Relaxed surfaces of Pd3Zn10 (I-42m)

Miller indices refer to the conventional cell with roughly a = 9.0 Å, c = 9.1 Å. A slab's termination, or an adsorbate's site, needn't be the most stable one. Unless it was free, the lattice is the bulk crystal's, which may come from another functional.

A (101) slab with CO added as an adsorbate (1 C, 1 O, 12 Pd and 40 Zn atoms), relaxed in RPBE with the first 26 atoms held:
54
Lattice="8.0365 0 0 2.7433 7.5538 0 0 0 26.1268" pbc="T T F"
Zn 4.58 4.244 5.826
Zn 8.489 2.646 6.311
Zn 7.659 7.338 6.45
Zn 5.035 6.824 6.59
Zn 3.186 2.203 6.659
Zn 1.972 4.848 6.714
Pd 5.968 2.133 6.833
Pd 6.885 4.913 6.765
Zn 7.589 0.059 6.905
Zn 4.946 3.895 8.513
Zn 1.744 1.159 8.638
Zn 7.595 3.362 8.718
Pd 8.683 6.005 8.72
Zn 4.644 1.153 8.832
Pd 3.549 6.137 8.795
Zn 2.282 3.795 9.214
Zn 6.138 6.333 9.181
Zn 7.241 0.657 9.607
Pd 8.73 2.508 10.921
Zn 5.944 2.575 11.039
Zn 4.449 4.708 11.039
Zn 7.444 4.839 11.001
Zn 9.984 5.782 11.026
Zn 3.304 1.937 11.076
Zn 4.294 7.426 11.051
Pd 7.799 7.487 11.156
Zn 7.309 0.697 12.454
Zn 6.067 6.409 12.838
Zn 2.31 3.686 12.88
Pd 3.438 6.011 13.237
Zn 4.643 1.406 13.32
Zn 7.687 3.22 13.284
Pd 1.802 1.206 13.352
Zn 8.732 5.963 13.362
Zn 4.926 3.966 13.857
Zn 7.729 0.121 15.029
Zn 7.043 4.968 15.168
Zn 5.009 7.036 15.251
Zn 2.539 4.855 15.433
Zn 7.778 7.476 15.38
Pd 6.369 2.356 15.458
Pd 3.494 2.256 15.559
Zn 0.952 2.573 15.609
Zn 4.887 4.053 17.028
Pd 6.343 6.313 17.367
Zn 7.557 1.084 17.641
Zn 4.916 1.198 17.64
Zn 7.567 3.878 17.604
Zn 3.628 6.318 17.623
Zn 2.215 1.106 17.661
Zn 8.98 6.239 17.663
Pd 2.256 3.871 17.841
C 2.355 3.707 19.781
O 2.384 3.684 20.935

A (101) slab (12 Pd and 40 Zn atoms), relaxed in RPBE with the first 26 atoms held:
52
Lattice="8.0365 0 0 2.7433 7.5538 0 0 0 26.1268" pbc="T T F"
Zn 8.934 6.207 5.838
Zn 7.517 1.101 5.925
Zn 4.879 1.24 5.921
Zn 2.179 1.093 5.972
Pd 2.147 3.845 5.98
Zn 7.526 3.851 5.964
Zn 3.564 6.272 5.991
Pd 6.288 6.271 6.215
Zn 4.84 4.009 6.58
Zn 8.953 2.528 7.997
Pd 3.477 2.244 8.117
Zn 7.785 7.432 8.093
Pd 6.338 2.351 8.229
Zn 2.585 4.85 8.239
Zn 5.007 7.093 8.339
Zn 6.934 4.955 8.439
Zn 7.7 0.091 8.525
Zn 5.025 3.899 10.06
Zn 4.665 1.237 10.24
Zn 8.687 6.087 10.227
Pd 1.723 1.207 10.29
Zn 7.756 3.239 10.323
Pd 3.437 6.018 10.343
Zn 2.345 3.676 10.731
Zn 6.047 6.433 10.764
Zn 7.304 0.701 11.156
Zn 3.309 1.962 12.499
Zn 4.257 7.423 12.542
Pd 7.828 7.471 12.461
Zn 5.963 2.541 12.561
Zn 4.45 4.69 12.574
Zn 7.418 4.819 12.574
Zn 9.965 5.778 12.624
Pd 8.71 2.509 12.756
Zn 7.222 0.685 14.236
Zn 6.099 6.283 14.382
Zn 2.241 3.814 14.527
Zn 4.584 1.063 14.751
Zn 1.84 1.16 14.826
Pd 3.553 6.125 14.77
Pd 8.636 5.979 14.926
Zn 7.63 3.401 15.017
Zn 4.873 3.718 15.045
Pd 6.119 1.93 16.635
Pd 6.399 5.003 16.733
Zn 10.207 7.148 16.908
Zn 3.369 2.173 17.015
Zn 4.928 7.184 17.097
Zn 9.069 4.611 17.17
Zn 7.551 7.271 17.209
Zn 8.676 1.945 17.281
Zn 3.713 4.79 17.283
